Relaxed structures: amorphous Hf83Ba12Ta5 oxide

A learned potential made each cell by melting and quenching, and DFT then relaxed it at 0 K.

A cell of the glass, with its volume free (Ba4Hf28O65Ta2), relaxed in r2SCAN+rVV10:
99
Lattice="11.0068 0 0 0 11.0068 0 0 0 11.0068" pbc="T T T"
O 1.924 1.875 0.131
O 0.949 7.67 0.265
O 9.876 3.006 0.448
Hf 1.033 3.585 0.412
Hf 2.788 8.462 0.368
O 10.615 0.118 0.468
Hf 5.8 9.498 0.498
Hf 4.522 5.24 0.61
O 5.961 0.37 0.794
O 2.073 10.293 1.046
O 7.23 8.234 1.132
O 2.694 4.388 1.22
O 5.411 3.674 1.503
Hf 10.649 6.948 1.683
O 0.13 4.852 1.789
O 4.339 8.7 1.779
O 5.329 6.154 2.249
Hf 0.471 10.731 2.206
Ta 9.586 2.93 2.329
O 8.81 6.446 2.327
Ba 3.817 1.59 2.403
O 10.726 8.829 2.433
O 0.305 1.913 2.504
O 2.383 6.797 2.498
O 8.634 1.377 2.772
O 8.075 3.953 2.937
Hf 7.432 7.683 3.158
Hf 1.59 5.116 3.293
Hf 5.978 4.38 3.413
Hf 4.123 7.385 3.371
O 8.238 9.503 3.541
O 1.857 0.39 3.723
O 10.925 6.476 3.742
O 3.047 3.82 3.816
O 10.483 3.665 4.004
O 10.442 10.841 4.011
Hf 9.172 5.367 4.229
O 7.122 5.78 4.262
O 5.825 8.082 4.286
O 4.399 0.031 4.427
Hf 8.461 0.202 4.52
O 5.652 2.7 4.495
Hf 10.298 8.712 4.53
Hf 0.385 1.719 4.649
O 4.556 5.676 4.705
O 1.27 8.778 4.706
O 8.777 7.379 4.815
O 3.525 8.089 5.196
Hf 2.652 10.207 5.2
O 1.783 5.6 5.283
O 1.674 2.831 5.67
O 6.923 0.125 5.846
Hf 5.187 1.182 5.848
O 9.643 1.56 5.795
Hf 3.329 4.332 5.801
O 9.321 9.872 6.03
O 1.009 0.411 6.233
O 9.247 5.167 6.234
Hf 5.338 7.231 6.168
Hf 1.727 7.405 6.304
O 10.731 7.679 6.406
O 3.456 0.345 6.674
O 4.163 2.711 6.826
O 7.169 8.061 6.771
Hf 8.862 7.03 6.938
O 5.894 5.509 7.033
O 2.266 9.181 7.104
O 3.39 6.248 7.249
Hf 10.198 0.13 7.348
Hf 2.168 1.848 7.389
O 5.016 8.779 7.453
Hf 6.971 9.95 7.674
O 2.275 3.955 7.8
O 5.488 0.216 8.093
O 8.411 0.308 8.223
Ba 9.64 3.659 8.235
Hf 3.65 9.929 8.339
O 1.194 6.849 8.378
O 0.372 1.6 8.543
O 9.188 8.157 8.628
O 8.114 5.921 8.694
Hf 6.321 4.927 8.836
Ta 2.594 5.49 8.912
O 2.848 0.726 9.032
O 10.824 10.101 8.961
O 7.11 3.185 9.12
Hf 0.073 8.141 9.474
O 4.322 4.498 9.585
O 1.959 9.288 9.664
O 6.993 9.262 9.736
Ba 4.911 1.938 9.937
O 1.049 4.726 9.852
Hf 1.179 0.215 10.163
Hf 7.851 7.432 10.178
O 4.314 9.322 10.22
O 6.218 6.135 10.513
O 3.274 6.607 10.473
Ba 8.333 0.879 10.703
O 9.671 7.218 10.879

A cell of the glass, with its volume free (Ba4Hf29O67Ta2), relaxed in r2SCAN+rVV10:
102
Lattice="11.1439 0 0 0 11.1439 0 0 0 11.1439" pbc="T T T"
Hf 10.094 7.703 0.03
Hf 4.544 9.932 0.042
O 6.29 8.887 0.135
Hf 7.874 10.196 0.177
O 8.048 2.568 0.313
O 2.539 10.5 0.389
O 5.846 3.774 0.46
Hf 7.812 4.682 0.471
Hf 6.152 1.706 0.691
O 4.441 5.741 0.718
O 1.92 4.411 0.785
O 9.076 9.009 1.111
Hf 11.132 4.943 1.155
Hf 5.801 7.203 1.267
O 5.022 0.094 1.467
Hf 1.993 8.887 1.539
O 7.963 0.508 1.551
O 10.322 6.687 1.677
O 4.217 8.57 1.667
O 0.161 2.284 1.839
O 9.318 4.151 1.761
O 2.028 6.86 1.793
O 3.015 2.097 1.919
Hf 9.338 2.149 1.969
O 6.761 5.499 2.162
Hf 4.977 4.318 2.356
O 5.583 2.303 2.529
O 0.515 9.175 2.794
O 6.495 8.032 3.001
Hf 4.089 0.859 3.089
O 2.947 10.077 3.102
Hf 1.671 2.904 3.162
O 0.688 4.765 3.163
O 4.48 6.412 3.223
O 3.226 4.228 3.387
Hf 2.41 6.062 3.604
Ba 9.192 8.76 3.687
Hf 4.549 8.633 3.776
O 9.187 2.473 3.891
O 2.186 1.078 4.095
O 5.931 4.319 4.164
O 10.576 0.009 4.322
Hf 6.673 6.264 4.256
Hf 1.234 10.258 4.288
O 5.12 10.527 4.291
O 8.552 6.447 4.469
O 2.753 7.921 4.627
O 4.61 1.96 5.044
O 7.744 10.734 5.018
Hf 9.093 0.989 5.221
Ba 10.069 4.728 5.289
O 5.548 7.677 5.336
O 1.764 3.193 5.446
O 1.526 5.885 5.545
O 0.537 8.823 5.648
Hf 6.064 0.411 5.755
O 7.243 2.116 5.898
Hf 5.744 3.618 6.018
Hf 2.809 1.471 6.115
O 6.666 5.396 6.334
O 1.647 11.001 6.268
O 4.108 4.883 6.597
Ta 1.712 7.569 6.575
O 4.328 0.32 6.909
O 10.072 1.039 6.93
O 9.439 9.467 6.969
Hf 2.147 4.32 7.141
Hf 5.176 6.721 7.091
O 3.436 7.75 7.241
Hf 0.02 10.452 7.31
O 6.694 11.041 7.693
O 2.771 2.488 7.809
O 0.233 3.806 7.828
O 6.82 7.853 7.825
O 1.201 6.124 7.945
O 5.603 2.782 8.006
O 9.345 5.63 7.971
O 1.022 8.701 8.092
Hf 7.997 9.484 8.192
Hf 5.072 0.808 8.714
Ba 8.922 2.204 8.894
O 5.554 5.942 8.901
Ta 10.853 5.188 9.057
Hf 7.671 6.347 9.051
O 0.726 11.129 9.061
O 3.791 10.49 9.341
O 3.202 4.693 9.418
Hf 5.189 4.045 9.591
O 7.33 4.304 9.566
O 8.728 8.13 9.589
O 8.737 10.77 9.638
Hf 1.886 9.602 9.689
O 4.645 2.082 10.31
O 6.189 0.117 10.369
O 10.826 3.753 10.374
O 9.341 5.75 10.495
O 0.607 6.259 10.521
Ba 1.893 2.107 10.594
O 3.099 8.064 10.553
Hf 2.702 6.004 10.92
O 7.064 6.499 11.01
O 0.579 8.888 11.094

A cell of the glass, with its volume free (Ba4Hf29O67Ta2), relaxed in r2SCAN+rVV10:
102
Lattice="11.1806 0 0 0 11.1806 0 0 0 11.1806" pbc="T T T"
Hf 4.239 1.873 0.041
O 8.013 6.433 0.11
O 1.146 2.655 0.153
O 7.111 10.478 0.224
Hf 10.218 2.312 0.291
Hf 1.667 11.066 0.307
O 8.677 3.629 0.531
O 10.879 0.256 0.654
O 5.606 5.125 0.804
O 0.823 7.602 0.908
Hf 10.064 7.252 1.059
O 6.375 8.325 1.264
O 2.491 9.627 1.4
O 4.719 0.26 1.582
O 3.684 3.045 1.563
O 1.562 4.716 1.612
Hf 3.67 5.158 1.861
Hf 6.759 6.518 1.919
Hf 6.404 10.3 2.046
O 2.036 0.891 2.12
Ba 6.596 2.895 2.214
O 10.702 2.628 2.259
O 3.198 7.003 2.433
Hf 1.585 2.847 2.482
O 8.761 6.443 2.566
Hf 1.479 7.995 2.746
O 10.45 8.442 2.825
Hf 3.348 10.721 3.061
O 5.498 5.303 3.165
O 8.155 9.929 3.297
Ba 10.769 11.132 3.346
O 6.727 0.718 3.374
O 5.001 9.552 3.546
O 0.601 6.243 3.585
O 2.728 4.361 3.689
O 6.825 7.496 3.756
O 1.8 9.687 3.823
Hf 8.763 8.042 3.986
Ba 9.666 4.451 4.304
O 1.08 2.181 4.386
O 5.023 2.98 4.381
O 3.463 0.651 4.775
Ta 1.801 5.557 4.858
Hf 7.524 11.13 5.015
Hf 5.385 4.809 5.155
Hf 5.769 8.574 5.155
O 2.36 7.288 5.342
O 9.344 0.517 5.439
O 9.376 6.921 5.493
O 7.309 4.592 5.611
O 5.101 6.758 5.625
O 7.683 9.067 5.667
Hf 4.978 1.698 5.821
Hf 1.806 1.186 5.92
O 7.028 1.797 5.866
O 0.482 4.908 6.025
O 5.639 10.74 5.992
O 3.285 5.023 6.208
O 0.515 10.915 6.342
O 9.447 3.263 6.768
O 3.25 2.196 6.886
O 5.364 3.555 6.98
Hf 3.526 7.068 7.016
O 4.77 8.682 7.028
Hf 9.992 1.199 7.191
O 0.555 2.263 7.224
Hf 7.415 3.282 7.234
Hf 9.177 7.374 7.437
O 2.899 10.774 7.657
Hf 11.041 4.117 7.796
O 10.56 8.62 7.911
Ta 4.737 10.46 7.855
Hf 3.466 3.853 7.977
Hf 0.999 9.753 8.022
O 5.566 0.977 8.133
O 2.241 8.116 8.12
O 8.222 1.61 8.222
O 9.749 5.651 8.314
O 4.219 5.755 8.41
O 7.672 7.568 8.614
O 10.742 0.12 8.681
O 1.655 4.473 8.742
O 7.143 4.439 9.089
O 8.187 10.102 9.168
O 5.498 9.85 9.455
Hf 7.103 0.589 9.686
O 10.396 3.465 9.688
O 4.256 3.392 9.763
Hf 5.415 5.28 9.984
O 0.9 9.787 10.093
Hf 8.86 4.926 10.21
O 5.575 7.208 10.198
O 3.083 0.577 10.332
Hf 7.142 8.523 10.32
Hf 9.892 10.419 10.264
O 8.895 1.014 10.653
Ba 3.172 8.063 10.651
Hf 1.271 4.643 10.848
O 6.165 1.852 10.963
O 3.168 5.494 11.013
O 10.663 5.661 11.05
O 9.27 8.672 11.125

A cell of the glass, with its volume free (Ba4Hf29O67Ta2), relaxed in r2SCAN+rVV10:
102
Lattice="11.0831 0 0 0 11.0831 0 0 0 11.0831" pbc="T T T"
O 10.494 0.861 0.024
Hf 8.547 0.397 0.212
O 0.161 8.6 0.266
Hf 4.977 7.155 0.421
Hf 1.635 7.19 0.539
O 3.578 0.969 1.039
O 7.719 1.961 1.214
O 4.667 8.977 1.2
O 3.289 6.159 1.479
O 0.061 6.285 1.457
O 8.131 7.419 1.479
O 9.058 10.014 1.455
O 3.57 3.533 1.722
O 6.797 4.236 1.671
Hf 3.097 10.151 1.698
Hf 9.914 8.155 1.805
Ta 2.077 2.17 1.892
O 0.527 3.297 1.974
O 5.763 6.521 2.205
O 2.102 8.37 2.22
O 1.457 0.435 2.329
Hf 5.012 4.638 2.685
O 8.984 4.201 2.785
Ba 6.579 9.54 2.838
Hf 7.741 5.977 2.865
Hf 10.879 4.927 3.057
O 5.451 2.553 3.279
Hf 7.482 2.866 3.379
O 4.045 10.634 3.386
O 9.685 6.57 3.563
Hf 2.936 7.132 3.646
O 10.203 9.024 3.608
O 7.804 0.879 3.801
O 2.516 2.561 3.773
Ba 10.491 0.435 3.903
O 1.555 5.572 3.862
O 6.619 4.736 4.071
O 3.964 5.367 4.24
Hf 4.187 1.379 4.347
O 4.564 8.124 4.267
O 7.443 7.443 4.352
O 10.698 3.856 4.821
Hf 9.201 8.063 5.022
O 2.212 8.396 5.126
Hf 2.516 4.176 5.254
O 5.464 0.026 5.398
O 2.735 0.307 5.411
Hf 3.994 9.599 5.517
O 8.613 10.045 5.542
O 7.724 2.71 5.56
Hf 7.34 0.725 5.799
O 4.109 2.792 5.786
Ba 5.951 6.262 6.139
O 10.703 7.71 6.298
O 1.223 5.375 6.375
O 1.353 2.85 6.579
Ta 10.629 4.371 6.627
O 0.212 10.645 6.557
O 9.191 5.618 6.717
Hf 1.22 8.789 6.832
O 3.615 4.972 6.854
O 4.877 8.531 7.011
Hf 1.817 0.962 7.071
O 8.79 1.002 7.236
O 2.783 9.961 7.443
Hf 9.409 10.248 7.447
O 6.186 1.681 7.479
O 8.443 8.278 7.47
Hf 4.594 3.22 7.701
O 6.31 4.217 7.776
Hf 7.885 2.943 7.945
O 9.92 3.147 7.855
O 2.368 7.483 7.992
O 7.049 10.26 7.993
O 3.443 1.513 8.145
Hf 2.121 5.54 8.218
Hf 9.881 7.033 8.225
O 0.052 5.417 8.481
O 11.044 8.85 8.547
Hf 3.945 8.737 8.747
O 1.183 0.594 9.007
O 3.286 4.071 9.05
Hf 6.081 0.497 9.161
Hf 7.536 8.795 9.398
O 9.243 10.277 9.539
O 4.391 10.533 9.559
O 7.688 1.67 9.694
O 5.752 7.881 9.685
O 8.051 4.091 9.789
O 8.849 7.347 9.844
Hf 3.007 0.949 10.09
O 5.087 2.239 10.063
Hf 0.195 10.322 10.204
O 1.691 5.529 10.4
O 3.278 7.621 10.39
Ba 10.558 3.597 10.517
O 6.917 10.336 10.671
O 5.156 5.034 10.947
O 2.142 10.286 10.894
O 2.042 2.62 10.96
Hf 6.706 3.313 10.957
Hf 3.252 4.392 11.014

A cell of the glass, with its volume free (Ba4Hf28O65Ta2), relaxed in r2SCAN+rVV10:
99
Lattice="10.8629 0 0 0 10.8629 0 0 0 10.8629" pbc="T T T"
Ba 7.871 3.572 0.024
Hf 4.331 1.598 0.244
O 5.982 6.125 0.168
Hf 0.205 0.372 0.692
O 7.552 0.467 0.762
O 3.187 3.051 0.89
O 10.847 4.006 1.123
Hf 4.441 5.03 1.214
Ba 10.455 6.752 1.163
O 5.712 3.438 1.305
Hf 2.783 9.346 1.332
O 2.046 0.521 1.48
O 2.37 5.479 1.532
Hf 6.515 7.745 1.531
O 9.805 1.468 1.766
O 4.752 8.879 1.817
O 9.709 9.861 1.896
O 5.002 0.907 1.956
O 8.11 7.036 2.372
Ta 8.206 0.235 2.532
O 8.725 4.584 2.537
O 1.229 8.533 2.476
O 5.309 6.361 2.569
O 7.077 9.465 2.638
Hf 10.09 3.166 2.797
O 7.983 2.228 3.082
Hf 5.858 2.459 3.056
O 1.42 2.889 3.108
O 4.119 4.19 3.324
Hf 2.07 4.862 3.384
O 3.204 10.113 3.352
Hf 5.195 10.05 3.436
Hf 2.4 1.124 3.481
Hf 10.634 9.277 3.645
O 0.65 0.242 3.786
O 6.607 0.636 3.905
O 0.071 5.047 3.931
Hf 8.744 5.942 3.979
O 4.238 1.735 4.238
O 2.994 6.471 4.263
O 9.862 7.56 4.351
O 9.038 10.773 4.379
Hf 4.97 6.608 4.505
O 10.074 2.388 4.785
O 5.262 8.533 4.782
O 6.286 3.304 4.863
O 7.014 6.297 5.013
Hf 4.105 3.458 5.298
Hf 7.844 1.717 5.393
O 2.173 4.102 5.446
O 2.104 1.25 5.628
O 8.846 4.502 5.568
Hf 0.079 0.645 5.746
Hf 0.074 3.998 5.809
O 0.086 9.509 5.792
O 4.948 5.164 6.103
Ba 1.582 7.459 6.053
Ba 7.869 8.915 6.155
O 6.673 0.425 6.398
Hf 7.048 4.805 6.549
O 9.249 1.002 6.831
O 10.855 5.596 6.963
O 4.313 2.678 7.138
O 7.229 2.869 7.086
O 0.469 2.566 7.172
Hf 2.432 1.558 7.608
O 8.214 6.246 7.676
O 2.991 5.925 7.833
O 3.882 0.245 7.946
O 0.789 0.277 7.922
Hf 6.021 1.398 8.02
O 2.328 8.682 8.328
Hf 4.158 4.401 8.441
O 6.105 5.033 8.489
O 5.504 7.968 8.46
O 8.978 9.14 8.526
Hf 9.947 1.774 8.595
Ta 9.925 5.699 8.656
O 9.611 3.816 8.814
O 0.195 7.391 8.842
Hf 0.161 9.419 8.86
O 2.581 3.056 8.976
O 7.932 1.412 9.079
Hf 4.17 9.398 9.061
O 6.033 10.527 9.141
Hf 6.871 6.809 9.325
Hf 2.252 6.821 9.401
O 5.27 2.546 9.61
O 0.794 5.368 9.839
O 9.904 0.064 9.899
Hf 7.867 10.293 9.886
O 8.759 6.1 10.149
O 3.546 5.19 10.197
O 0.529 1.993 10.274
O 3.336 8.013 10.627
O 7.243 8.457 10.641
O 3.694 10.604 10.633
O 0.946 9.436 10.743
Hf 1.548 3.724 10.775
